Relaxed surfaces of MgHf12N6S12 (P-31m)

Miller indices refer to the conventional cell with roughly a = 6.2 Å, c = 15.6 Å. A slab's termination, or an adsorbate's site, needn't be the most stable one. Unless it was free, the lattice is the bulk crystal's, which may come from another functional.

A (0001) slab (24 Hf, 2 Mg, 12 N and 24 S atoms), relaxed in r2SCAN:
62
Lattice="6.1886 0 0 0 10.7189 0 0 0 30.9269" pbc="T T F"
Mg 6.166 0 7.829
S 2.068 0 8.936
S 5.192 1.755 9.091
S 5.192 8.964 9.091
S 2.05 3.572 9.154
S 5.08 5.359 9.236
S 2.05 7.146 9.154
Hf 1.001 5.359 10.527
Hf 3.949 0 10.623
Hf 1.149 1.714 10.618
Hf 4.119 3.409 10.58
Hf 4.119 7.309 10.58
Hf 1.149 9.004 10.618
S 6.156 0 12.189
S 0.009 3.556 12.181
S 3.098 5.359 12.168
S 0.009 7.163 12.181
S 3.094 1.781 12.28
S 3.094 8.937 12.28
Hf 4.121 0 14.185
Hf 1.046 1.794 14.179
Hf 4.121 3.561 14.185
Hf 1.024 5.359 14.182
Hf 4.121 7.157 14.185
Hf 1.046 8.925 14.179
N 2.056 0 14.577
N 5.171 1.785 14.576
N 2.054 3.585 14.569
N 5.147 5.359 14.555
N 2.054 7.134 14.569
N 5.171 8.934 14.576
N 4.136 0 16.372
N 1.04 1.774 16.358
N 4.112 3.575 16.351
N 1.038 5.359 16.35
N 4.112 7.144 16.351
N 1.04 8.944 16.358
Hf 2.071 0 16.745
Hf 5.162 1.798 16.742
Hf 2.048 3.566 16.748
Hf 5.162 5.359 16.742
Hf 2.048 7.153 16.748
Hf 5.162 8.921 16.742
S 0.001 3.578 18.647
S 0.001 7.141 18.647
S 3.085 1.804 18.746
S 3.126 5.359 18.738
S 3.085 8.915 18.746
S 6.185 0 18.758
Hf 5.164 1.95 20.347
Hf 1.945 3.645 20.309
Hf 5.333 5.359 20.304
Hf 1.945 7.074 20.309
Hf 5.164 8.769 20.347
Hf 2.093 0 20.4
S 4.203 0 21.691
S 1.044 1.787 21.772
S 4.09 3.605 21.836
S 4.09 7.114 21.836
S 1.044 8.932 21.772
S 1.027 5.359 21.991
Mg 3.117 5.359 23.098

A (0001) slab (12 Hf, 1 Mg, 6 N and 12 S atoms), relaxed in r2SCAN with the first 15 atoms held:
31
Lattice="6.1886 0 0 -3.0943 5.3595 0 0 0 29.3075" pbc="T T F"
S 0 0 12.181
S 3.094 1.786 12.229
S 0 3.573 12.229
Hf 4.11 0 14.184
Hf 1.039 1.8 14.184
Hf -2.055 3.56 14.184
N 2.049 0 14.567
N -1.024 1.774 14.567
N 2.07 3.585 14.567
N 4.14 0 16.36
N 1.024 1.774 16.36
N -2.07 3.585 16.36
Hf 2.078 0 16.743
Hf -1.039 1.8 16.743
Hf 2.055 3.56 16.743
Mg 0 0 7.81
S 2.036 0 9.091
S -1.018 1.764 9.091
S 2.076 3.596 9.091
Hf 4.035 0 10.629
Hf 1.077 1.865 10.629
Hf -2.018 3.494 10.629
S 0 0 18.73
S 3.094 1.786 18.722
S 0 3.573 18.722
Hf 2.065 0 20.356
Hf -1.033 1.789 20.356
Hf 2.062 3.571 20.356
S 4.128 0 21.787
S 1.03 1.785 21.787
S -2.064 3.575 21.787
